Relaxed structures from a DFT study of these cases:
- an O vacancy near the interface of amorphous Al2O3 on amorphous InGa3Zn2O8
- an O vacancy with added H near the interface of amorphous Al2O3 on amorphous InGa3Zn2O8

They can include metastable forms and reference structures, such as a clean host or a free molecule. Learned potentials proposed many of the starting structures, and made any amorphous part.

A periodic cell (Al52Ga30HIn10O157Zn20, charge +3), relaxed in r2SCAN:
270
Lattice="11 0 0 0 11 0 0 0 25.3497" pbc="T T T"
O 7.869 9.403 0.2
Ga 8.308 3.932 0.278
O 0.285 9.938 0.283
In 2.514 3.922 0.441
O 5.56 7.197 0.588
Zn 7.533 0.336 0.664
Zn 3.629 0.696 0.713
Ga 5.532 5.259 0.94
Ga 9.586 9.124 0.918
Ga 3.453 7.369 0.978
O 8.942 5.504 1.101
O 5.859 3.242 1.201
O 3.679 5.489 1.154
O 1.53 7.756 1.179
In 10.992 6.228 1.265
O 8.979 2.863 1.637
O 3.03 2.322 1.676
Zn 10.919 2.898 1.729
O 3.304 10.105 1.718
O 0.381 1.024 1.782
Zn 1.454 9.712 1.897
O 8.982 10.583 2.116
O 6.266 0.385 2.162
O 0.792 4.49 2.322
O 9.854 7.817 2.308
Ga 6.037 2.124 2.614
Zn 8.285 6.431 2.726
O 6.013 5.553 2.767
O 3.952 7.832 2.759
O 7.236 8.037 3.013
Ga 10.285 0.397 3.143
Zn 8.673 3.711 3.299
Ga 5.627 7.313 3.35
Ga 3.87 9.89 3.436
In 7.284 10.04 3.432
Ga 2.824 2.037 3.45
O 0.367 9.847 3.578
O 0.932 6.744 3.844
O 4.646 2.581 3.852
Zn 4.764 4.614 3.862
Ga 10.69 8.096 3.942
O 7.258 2.482 3.959
O 2.882 0.37 4.118
Ga 1.264 4.846 4.068
O 10.002 1.878 4.261
O 8.71 5.297 4.291
Zn 2.778 7.168 4.269
O 5.431 9.804 4.397
O 1.751 2.972 4.573
O 3.108 5.249 4.67
O 8.628 10.713 4.92
O 2.956 8.93 5.007
Zn 1.602 10.359 5.073
Ga 8.317 1.556 5.199
O 5.197 7.252 5.168
Ga 5.498 2.503 5.542
O 5.891 4.314 5.594
O 10.015 8.027 5.617
Zn 10.723 2.925 5.808
O 0.516 4.725 5.813
Ga 4.616 8.875 5.951
O 6.676 1.235 6.176
In 7.793 5.052 6.188
Zn 4.78 5.879 6.383
O 8.777 2.916 6.476
In 2.447 3.885 6.495
Zn 10.722 6.348 6.55
O 0.568 10.345 6.648
O 4.053 2.459 6.723
In 9.074 9.586 6.657
O 4.505 10.471 6.981
O 7.044 9.187 7.182
Ga 6.283 10.839 7.35
O 0.953 2.467 7.407
O 1.317 7.077 7.411
O 9.161 5.814 7.497
Zn 1.607 0.626 7.611
O 6.293 6.023 7.642
O 3.63 5.101 7.747
Ga 0.852 8.779 7.687
O 4.187 8.054 7.751
O 8.798 0.262 8.082
Ga 4.429 1.923 8.434
In 7.977 2.22 8.383
O 10.111 8.869 8.398
Zn 2.844 6.735 8.634
Ga 3.834 9.785 8.648
O 6.093 1.146 8.721
In 6.141 7.841 8.729
O 3.103 0.765 8.87
Ga 5.389 4.832 8.899
O 2.01 9.521 8.865
O 7.068 3.975 9.033
Ga 0.309 2.689 9.14
Zn 8.732 5.072 9.19
O 9.6 3.21 9.515
O 4.447 3.29 9.661
O 5.411 9.673 9.657
O 0.164 0.897 9.756
Ga 9.489 7.895 9.791
Ga 9.54 10.934 9.77
O 1.497 3.896 9.879
O 4.858 6.304 9.949
O 7.734 7.483 9.979
Zn 1.82 0.031 10.271
O 9.932 6.223 10.42
Zn 6.279 0.196 10.531
O 2.011 6.929 10.526
O 8.178 0.951 10.641
Ga 3.014 3.295 10.792
O 9.847 9.441 10.919
In 0.683 5.417 11.13
O 2.878 9.826 11.294
O 2.382 1.694 11.528
In 9.103 2.618 11.592
Zn 7.867 6.362 11.598
Ga 4.46 6.318 11.728
Ga 2.164 8.265 11.783
O 5.263 0.953 12.032
O 8.025 4.446 11.98
O 3.435 4.688 11.97
O 10.788 3.683 12.184
Zn 3.625 0.102 12.486
O 6.097 6.802 12.462
Ga 9.886 8.998 12.713
O 10.27 1.184 12.87
Ga 1.106 1.391 12.872
O 3.521 7.512 12.87
O 8.509 7.788 12.945
O 0.648 8.271 12.961
O 0.928 5.621 13.279
Ga 6.058 1.779 13.398
Al 7.328 4.133 13.511
Ga 6.769 8.253 13.463
O 7.914 2.272 13.633
O 5.656 3.589 13.567
O 1.996 10.974 13.633
Zn 3.766 4.059 13.709
Al 0.446 4.039 13.75
O 6.54 10.049 13.76
O 1.68 2.792 13.955
Al 0.836 7.034 14.251
O 9.687 9.976 14.274
Ga 9.201 0.821 14.388
Al 3.863 7.587 14.639
O 7.584 5.469 14.667
O 4.37 5.764 14.858
O 5.436 1.355 15.14
O 5.884 7.64 15.072
O 10.398 7.209 15.233
O 3.473 9.274 15.158
O 2.234 6.833 15.274
Al 2.112 10.468 15.314
Al 6.368 10.803 15.322
O 0.185 3.959 15.527
Al 6.002 5.829 15.546
O 3.248 3.635 15.666
Al 8.807 6.465 15.697
Al 10.01 8.948 15.714
O 7.996 0.321 15.842
O 10.373 1.661 15.809
Al 1.621 2.667 15.814
Al 3.054 5.432 16.005
O 2.287 1.069 16.084
O 8.389 8.211 16.06
O 0.624 9.702 16.081
Al 4.801 2.725 16.202
H 10.402 0.903 16.418
O 5.838 4.166 16.429
Al 9.793 3.43 16.579
O 5.77 9.745 16.556
O 9.031 5.058 16.75
Al 6.734 8.233 16.752
O 8.081 2.782 16.893
Al 4.133 9.245 16.871
O 6.88 6.365 17.075
O 4.162 7.519 17.105
Al 7.378 4.38 17.329
Al 7.966 1.119 17.47
O 2.854 10.189 17.496
O 4.342 1.99 17.697
O 1.512 2.744 17.732
O 2.71 5.345 17.686
Al 2.733 1.017 17.942
Al 1.12 9.603 17.858
O 1.501 7.918 18.235
O 6.567 0.557 18.333
O 10.174 3.362 18.315
Al 2.981 7.016 18.298
O 10.362 9.089 18.327
O 9.477 0.759 18.364
Al 1.453 4.397 18.526
O 7.006 8.495 18.483
O 1.005 0.306 18.568
O 0.216 5.63 18.551
Al 10.969 1.837 18.692
Al 7.371 6.784 18.94
O 7.626 4.739 19.042
O 9.121 6.779 19.046
Al 10.86 7.381 18.994
Al 9.565 4.987 19.053
Al 5.215 1.499 19.241
Al 9.566 10.264 19.399
O 4.717 9.282 19.494
Al 6.447 9.937 19.528
O 3.435 0.88 19.659
O 3.547 6.775 19.903
O 6.041 6.378 20.041
O 6.084 2.826 20.162
O 2.042 4.285 20.201
O 8.076 10.226 20.241
O 0.615 1.957 20.312
Al 1.131 0.187 20.517
Al 6.22 4.627 20.544
O 2.145 9.718 20.528
O 5.711 0.372 20.615
Al 4.999 7.8 20.604
O 9.935 4.699 20.747
O 0.312 7.409 20.707
Al 3.872 10.387 20.697
O 10.545 10.44 20.813
Al 3.089 5.519 21.018
O 6.403 8.715 21.29
Al 1.445 3.043 21.358
O 4.501 4.544 21.417
Al 6.7 1.676 21.552
Al 1.811 8.185 21.568
Al 0.186 5.814 21.672
O 3.716 8.366 21.842
O 8.369 2.385 21.947
Al 7.72 9.662 21.899
O 7.28 4.905 22.012
Al 8.934 4.231 22.146
O 1.944 6.318 22.074
O 1.146 0.435 22.295
O 2.814 2.446 22.307
O 0.584 4.045 22.47
O 3.995 10.941 22.499
Al 10.716 10.258 22.631
Al 4.267 3.356 22.702
O 9.193 9.099 22.721
O 7.122 0.154 22.767
O 5.739 2.426 22.868
O 9.858 5.995 22.859
O 0.897 8.879 23.036
Al 2.601 0.828 23.099
O 5.085 6.485 23.174
Al 6.632 5.817 23.403
Al 4.284 7.981 23.456
Al 5.468 10.865 23.522
Al 8.763 1.737 23.566
Al 9.326 7.504 23.561
O 10.087 0.584 23.904
O 9.339 3.613 23.928
O 7.634 7.169 23.978
O 5.514 9.172 24.045
Al 0.098 4.012 24.128
O 4.142 3.523 24.449
O 2.967 8.061 24.612
O 2.18 0.58 24.745
Al 5.781 2.61 24.784
O 6.693 4.641 24.786
Al 1.135 8.429 24.785
O 5.198 0.88 24.934
O 7.595 1.973 24.887
O 0.968 5.225 25.021
O 10.346 7.746 24.988
Al 6.66 8.24 25.039
O 0.6 2.646 25.122
Al 0.483 0.793 25.279

A periodic cell (Al52Ga30HIn10O157Zn20, net moment 1 μB), relaxed in r2SCAN:
270
Lattice="11 0 0 0 11 0 0 0 25.3497" pbc="T T T"
Ga 8.363 3.928 0.234
O 7.872 9.387 0.204
O 0.282 9.907 0.274
In 2.507 3.903 0.446
Zn 7.582 0.345 0.737
Zn 3.604 0.673 0.693
O 5.588 7.188 0.68
Ga 9.583 9.096 0.925
Ga 5.534 5.232 0.964
Ga 3.443 7.348 0.996
O 3.678 5.472 1.15
O 8.95 5.484 1.143
O 5.789 3.198 1.204
O 1.519 7.733 1.185
In 10.991 6.197 1.269
O 8.971 2.833 1.601
O 2.99 2.284 1.672
Zn 10.915 2.86 1.705
O 3.291 10.079 1.706
O 0.35 0.981 1.766
Zn 1.433 9.709 1.904
O 8.975 10.562 2.126
O 6.262 0.36 2.179
O 0.799 4.45 2.308
O 9.855 7.806 2.318
Ga 6.025 2.104 2.626
O 5.998 5.517 2.795
Zn 8.29 6.41 2.76
O 3.929 7.81 2.776
O 7.239 8.011 3.059
Ga 10.27 0.38 3.173
Zn 8.702 3.675 3.285
Ga 5.616 7.29 3.352
Ga 3.845 9.85 3.433
Ga 2.813 2.015 3.457
In 7.277 10.02 3.477
O 0.365 9.831 3.593
O 0.922 6.711 3.828
O 7.271 2.475 3.933
O 4.632 2.551 3.865
Zn 4.761 4.59 3.911
Ga 10.689 8.073 3.961
O 2.86 0.337 4.103
Ga 1.252 4.805 4.07
O 9.988 1.894 4.256
O 8.712 5.256 4.299
Zn 2.764 7.135 4.307
O 5.407 9.754 4.388
O 1.74 2.947 4.577
O 3.087 5.221 4.674
O 8.671 10.704 4.913
O 2.939 8.906 5.022
Zn 1.596 10.345 5.11
Ga 8.29 1.543 5.206
O 5.167 7.216 5.172
Ga 5.453 2.462 5.575
O 5.879 4.27 5.626
O 10.022 8.011 5.638
O 0.496 4.707 5.811
Zn 10.686 2.911 5.857
Ga 4.605 8.848 5.968
O 6.626 1.147 6.087
In 7.8 5.002 6.206
Zn 4.788 5.861 6.425
O 8.734 2.877 6.504
In 2.417 3.885 6.536
Zn 10.728 6.335 6.59
O 4.009 2.434 6.742
In 9.11 9.595 6.699
O 0.56 10.315 6.682
O 4.506 10.448 6.983
O 7.064 9.177 7.179
O 0.927 2.46 7.433
O 1.339 7.053 7.434
Ga 6.286 10.825 7.367
O 9.177 5.749 7.506
Zn 1.566 0.618 7.672
O 6.309 6.009 7.663
Ga 0.856 8.748 7.738
O 3.63 5.094 7.768
O 4.202 8.039 7.772
O 8.819 0.258 8.114
Ga 4.416 1.928 8.46
In 8.008 2.233 8.486
O 10.126 8.847 8.458
O 6.098 1.171 8.693
Zn 2.857 6.714 8.701
In 6.173 7.84 8.748
Ga 3.844 9.777 8.663
O 3.115 0.739 8.889
O 2.022 9.503 8.897
Ga 5.425 4.838 8.953
O 7.1 4.003 9.133
Ga 0.331 2.715 9.196
Zn 8.761 5.114 9.252
O 9.626 3.236 9.568
O 5.456 9.698 9.628
O 4.474 3.297 9.682
O 0.195 0.898 9.791
O 1.548 3.953 9.833
Ga 9.546 10.956 9.827
Ga 9.519 7.927 9.904
O 4.842 6.311 9.976
O 7.765 7.448 9.996
Zn 1.844 0.005 10.316
O 9.989 6.237 10.443
Zn 6.282 0.223 10.545
O 8.166 1.021 10.617
O 2.036 6.937 10.601
Ga 3.031 3.349 10.802
O 9.809 9.483 11.011
In 0.709 5.395 11.197
O 2.949 9.81 11.313
O 2.415 1.746 11.505
In 9.117 2.635 11.681
Zn 7.882 6.396 11.671
Ga 4.433 6.352 11.767
Ga 2.17 8.287 11.865
O 5.28 0.984 12.043
O 3.412 4.71 12.022
O 10.969 3.528 12.14
O 8.157 4.524 12.09
O 6.086 6.854 12.446
Zn 3.597 0.196 12.476
Ga 1.016 1.563 12.755
O 10.217 1.104 12.876
Ga 9.855 9.109 12.854
O 3.485 7.477 12.958
O 8.508 7.83 13.021
O 0.632 8.344 13.013
O 0.642 5.661 13.323
Ga 6.114 1.84 13.377
O 1.902 0.066 13.497
O 5.73 3.662 13.54
Ga 6.734 8.247 13.518
O 7.933 2.321 13.645
Al 7.441 4.147 13.611
Zn 3.853 4.087 13.751
O 6.589 10.043 13.776
Al 0.242 4.061 13.881
O 1.477 2.793 14.02
Al 0.716 7.091 14.287
O 9.737 10.015 14.464
Ga 9.476 0.916 14.612
H 9.697 4.002 14.576
O 7.506 5.52 14.749
Al 3.75 7.507 14.775
O 4.187 5.699 15.006
O 5.522 1.37 15.117
O 5.783 7.596 15.083
O 3.398 9.3 15.093
Al 2.028 10.474 15.121
O 2.105 6.842 15.293
O 10.347 7.284 15.344
Al 6.49 10.85 15.307
O 3.295 3.448 15.584
Al 5.864 5.781 15.609
Al 8.758 6.524 15.683
O 10.592 1.961 15.824
Al 1.565 2.514 15.812
O 0.824 4.301 15.832
O 8.087 0.407 15.886
Al 2.55 5.176 15.886
O 2.348 0.944 16.05
Al 9.99 8.992 15.968
O 0.722 9.659 16.048
O 8.283 8.233 16.074
Al 4.823 2.699 16.171
Al 9.941 3.574 16.439
O 5.883 4.111 16.438
O 5.777 9.807 16.507
Al 6.614 8.213 16.729
Al 4.112 9.353 16.734
O 9.088 5.167 16.802
O 8.22 2.874 16.933
O 4.149 7.644 17.047
O 6.79 6.354 17.124
Al 7.423 4.423 17.303
Al 8.062 1.221 17.472
O 2.654 5.315 17.626
O 4.406 1.95 17.67
O 2.975 10.194 17.661
O 1.641 2.588 17.767
Al 1.226 9.629 17.777
Al 2.785 1.022 17.924
O 10.283 9.123 18.1
O 10.426 3.478 18.224
Al 2.966 6.988 18.173
O 1.497 7.959 18.235
O 6.64 0.615 18.317
Al 1.317 4.343 18.406
O 9.478 0.825 18.46
O 6.937 8.522 18.453
O 1.006 0.23 18.581
Al 0.037 1.812 18.561
O 0.221 5.723 18.594
Al 7.354 6.821 18.912
O 7.649 4.776 19.032
Al 9.569 5.057 18.997
Al 10.859 7.435 18.957
O 9.102 6.861 19.054
Al 5.242 1.555 19.218
Al 9.565 10.259 19.341
Al 6.478 10.051 19.385
O 4.821 9.347 19.64
O 3.497 0.937 19.675
O 3.561 6.793 19.798
O 6.084 2.906 20.125
O 1.992 4.25 20.105
O 6.058 6.417 20.055
O 8.069 10.088 20.21
O 0.585 1.914 20.26
Al 1.101 0.16 20.485
Al 6.233 4.689 20.534
O 5.818 0.456 20.611
Al 5.016 7.825 20.634
O 2.199 9.742 20.578
O 9.891 4.701 20.702
O 0.289 7.492 20.678
Al 3.882 10.46 20.681
O 10.547 10.342 20.769
Al 3.048 5.504 20.86
Al 1.407 3.033 21.284
O 4.471 4.585 21.385
Al 6.675 1.801 21.494
Al 1.828 8.163 21.544
Al 0.146 5.835 21.575
O 6.379 8.575 21.565
O 3.698 8.228 21.877
Al 7.715 9.579 21.883
O 8.352 2.352 21.972
O 7.279 4.888 22.024
O 1.905 6.267 21.955
Al 8.957 4.215 22.163
O 1.119 0.413 22.273
O 2.788 2.448 22.268
O 0.521 4.001 22.42
O 4.017 10.936 22.48
Al 10.725 10.193 22.599
Al 4.228 3.394 22.68
O 9.199 9.066 22.712
O 7.197 0.117 22.827
O 5.718 2.459 22.843
O 9.861 6.045 22.778
O 0.915 8.843 23.034
Al 2.587 0.823 23.061
Al 6.654 5.778 23.443
O 5.079 6.392 23.361
Al 8.542 1.376 23.472
Al 4.296 7.914 23.483
Al 5.472 10.817 23.533
Al 9.324 7.486 23.561
O 10.041 0.487 23.868
O 9.325 3.765 23.945
O 7.651 7.125 24.038
Al 0.09 3.976 24.096
O 5.476 9.148 24.121
O 4.11 3.501 24.433
O 2.963 8.02 24.627
O 2.161 0.555 24.708
Al 5.764 2.604 24.779
O 6.694 4.59 24.82
Al 1.135 8.398 24.786
O 5.165 0.876 24.898
O 7.582 1.916 24.866
O 0.968 5.183 25.006
O 10.348 7.715 24.988
O 0.563 2.6 25.092
Al 6.658 8.211 25.073
Al 0.455 0.758 25.249

A periodic cell (Al52Ga30HIn10O157Zn20, charge +3), relaxed in r2SCAN:
270
Lattice="11 0 0 0 11 0 0 0 25.3497" pbc="T T T"
Ga 8.329 3.889 0.233
O 7.88 9.394 0.206
O 0.299 9.921 0.275
In 2.541 3.926 0.429
O 5.59 7.2 0.61
Zn 7.559 0.336 0.662
Zn 3.63 0.691 0.716
Ga 5.561 5.255 0.941
Ga 9.605 9.107 0.905
Ga 3.478 7.369 0.976
O 8.969 5.458 1.056
O 5.882 3.236 1.204
O 3.707 5.488 1.151
In 0.009 6.211 1.236
O 1.55 7.742 1.167
O 9.053 2.785 1.539
O 3.05 2.328 1.679
Zn 10.995 2.882 1.684
O 3.333 10.091 1.717
O 0.428 1.003 1.766
Zn 1.481 9.698 1.885
O 9.017 10.564 2.114
O 6.308 0.389 2.17
O 0.82 4.486 2.305
O 9.884 7.795 2.291
Ga 6.075 2.127 2.624
Zn 8.302 6.4 2.652
O 6.043 5.547 2.776
O 3.977 7.824 2.767
O 7.285 8.005 3.039
Ga 10.33 0.381 3.122
Zn 8.802 3.595 3.213
Ga 5.657 7.313 3.353
Ga 3.901 9.873 3.436
In 7.322 10.02 3.417
Ga 2.856 2.037 3.455
O 0.407 9.838 3.579
O 0.99 6.751 3.842
O 7.321 2.489 3.947
O 4.683 2.586 3.865
Zn 4.787 4.615 3.864
Ga 10.727 8.082 3.921
Ga 1.289 4.854 4.048
O 2.931 0.368 4.114
O 8.857 5.221 4.139
O 10.023 1.858 4.238
Zn 2.831 7.162 4.309
O 5.471 9.778 4.385
O 1.763 2.962 4.57
O 3.135 5.229 4.673
O 8.646 10.684 4.928
O 3.001 8.931 5.033
Zn 1.652 10.368 5.079
Ga 8.336 1.52 5.201
O 5.218 7.246 5.175
Ga 5.51 2.496 5.565
O 5.962 4.31 5.601
O 10.049 8.009 5.596
Zn 10.78 2.908 5.774
O 0.538 4.736 5.785
In 7.95 4.888 5.968
Ga 4.673 8.885 5.966
O 6.687 1.221 6.162
Zn 4.928 5.878 6.418
O 8.822 2.864 6.471
In 2.464 3.92 6.489
Zn 10.762 6.357 6.547
O 4.062 2.49 6.727
In 9.085 9.547 6.651
O 0.628 10.34 6.657
O 4.58 10.471 7.005
O 7.068 9.153 7.231
O 0.947 2.546 7.428
O 9.183 5.69 7.374
Ga 6.366 10.84 7.389
O 1.342 7.052 7.46
Zn 1.481 0.687 7.69
O 3.67 5.137 7.733
Ga 0.925 8.783 7.681
O 6.35 6.039 7.758
O 4.232 8.067 7.764
O 8.749 0.242 8.07
O 10.167 8.829 8.332
Ga 4.415 1.879 8.419
In 7.986 2.247 8.448
Zn 2.902 6.795 8.644
O 6.08 1.137 8.736
Ga 3.858 9.8 8.659
O 3.088 0.71 8.842
In 6.145 7.859 8.821
Ga 5.251 4.8 8.919
Zn 8.059 5.419 8.857
O 6.888 3.893 9.03
O 2.055 9.407 8.955
Ga 0.212 2.767 9.142
O 0.192 0.882 9.598
O 4.334 3.247 9.646
O 9.528 3.224 9.587
O 5.43 9.666 9.727
Ga 9.511 0.037 9.783
O 7.918 7.199 9.835
Ga 9.601 7.963 9.781
O 1.435 3.9 9.933
O 4.879 6.304 9.98
Zn 1.821 0.019 10.279
Zn 6.254 0.259 10.596
O 8.142 1.031 10.599
O 2.323 6.902 10.71
Ga 2.945 3.211 10.798
O 10.284 6.642 10.819
O 9.756 9.518 10.891
In 0.853 5.425 11.259
O 2.907 9.873 11.343
O 2.331 1.639 11.531
Zn 8.515 6.254 11.581
In 8.991 2.705 11.691
Ga 4.161 6.344 11.667
O 7.854 4.519 11.938
Ga 2.182 8.354 11.905
O 3.29 4.635 11.964
O 5.253 1.059 12.075
O 10.591 3.902 12.293
Zn 3.689 0.113 12.563
O 5.92 6.545 12.557
Ga 9.846 8.952 12.658
O 10.312 1.175 12.793
O 8.405 7.777 12.849
Ga 1.111 1.318 12.912
O 3.508 7.57 12.99
O 0.621 8.26 12.983
Al 6.698 5.025 13.105
Ga 6.115 1.974 13.386
O 1.092 5.582 13.411
O 7.938 1.94 13.475
O 5.569 3.728 13.49
Ga 6.663 8.127 13.464
Zn 3.641 4.017 13.716
O 6.399 9.92 13.699
O 2.025 10.934 13.673
Al 0.391 4.05 13.809
O 1.612 2.775 13.95
O 9.654 9.935 14.202
Ga 9.149 0.761 14.284
Al 0.822 7.037 14.298
O 7.4 5.66 14.633
Al 3.834 7.611 14.769
O 4.288 5.762 14.929
O 5.427 1.411 15.091
O 5.784 7.658 15.119
O 10.31 7.184 15.17
O 3.45 9.302 15.24
Al 6.31 10.793 15.218
O 2.173 6.894 15.39
Al 2.079 10.448 15.365
O 0.184 3.953 15.586
O 10.314 1.652 15.749
O 3.188 3.603 15.67
Al 5.895 5.856 15.682
Al 8.697 6.463 15.666
Al 9.954 8.936 15.66
O 7.95 0.242 15.801
Al 1.561 2.645 15.827
Al 2.931 5.396 15.988
O 8.341 8.225 16.038
O 2.223 1.056 16.107
O 0.559 9.68 16.089
Al 4.767 2.716 16.207
H 10.328 0.899 16.363
Al 9.723 3.385 16.539
O 5.783 4.17 16.482
O 5.745 9.801 16.546
O 8.929 5.001 16.637
Al 6.7 8.287 16.755
O 8.019 2.715 16.88
Al 4.127 9.295 16.957
O 6.853 6.406 17.115
O 4.168 7.56 17.144
Al 7.349 4.305 17.329
Al 7.918 1.045 17.422
O 2.792 10.194 17.535
O 4.303 1.963 17.695
O 2.694 5.334 17.688
O 1.474 2.728 17.758
Al 1.065 9.585 17.875
Al 2.675 1.021 17.963
O 1.471 7.898 18.24
O 9.437 0.728 18.339
O 10.097 3.339 18.285
Al 2.96 7.011 18.284
O 6.538 0.543 18.355
O 10.338 9.064 18.377
Al 1.443 4.384 18.53
O 0.187 5.594 18.549
O 7.006 8.528 18.487
O 0.951 0.298 18.586
Al 10.909 1.829 18.695
Al 7.353 6.796 18.913
O 7.607 4.708 19.032
O 9.1 6.744 19.028
Al 10.836 7.355 18.997
Al 9.538 4.951 19.064
Al 5.182 1.492 19.241
Al 9.544 10.261 19.408
O 4.699 9.297 19.467
Al 6.435 9.958 19.532
O 3.393 0.882 19.679
O 3.539 6.772 19.889
O 6.041 6.381 20.033
O 6.053 2.822 20.156
O 2.048 4.276 20.198
O 0.578 1.963 20.313
O 8.058 10.245 20.26
Al 1.111 0.188 20.513
Al 6.217 4.626 20.526
O 2.122 9.71 20.531
O 5.68 0.372 20.628
Al 4.99 7.803 20.573
O 0.294 7.383 20.71
Al 3.85 10.379 20.702
O 9.927 4.672 20.751
O 10.524 10.445 20.824
Al 3.088 5.517 21.011
Al 1.449 3.029 21.346
O 6.381 8.725 21.28
O 4.502 4.551 21.42
Al 6.683 1.674 21.532
Al 1.799 8.172 21.556
Al 0.186 5.792 21.674
O 3.717 8.364 21.823
O 8.352 2.368 21.923
Al 7.711 9.651 21.902
O 7.274 4.894 22.003
Al 8.92 4.202 22.138
O 1.946 6.317 22.069
O 1.14 0.435 22.295
O 2.818 2.436 22.302
O 0.608 4.045 22.458
O 3.99 10.925 22.508
Al 10.71 10.244 22.627
Al 4.268 3.351 22.693
O 9.186 9.081 22.717
O 7.135 0.155 22.776
O 5.733 2.409 22.863
O 9.861 5.973 22.863
O 0.898 8.87 23.029
Al 2.6 0.821 23.095
O 5.088 6.484 23.197
Al 6.633 5.809 23.396
Al 4.292 7.988 23.438
Al 8.735 1.683 23.532
Al 5.468 10.868 23.522
Al 9.332 7.486 23.552
O 10.077 0.557 23.9
O 9.351 3.577 23.896
O 7.64 7.158 23.973
O 5.528 9.171 24.037
Al 0.107 3.989 24.108
O 4.152 3.516 24.443
O 2.986 8.065 24.607
O 2.192 0.553 24.741
Al 5.782 2.603 24.781
O 6.701 4.628 24.776
Al 1.152 8.42 24.774
O 5.201 0.875 24.94
O 7.589 1.964 24.866
O 0.982 5.2 25.005
O 10.358 7.731 24.977
Al 6.67 8.236 25.029
O 0.629 2.622 25.089
Al 0.492 0.771 25.26
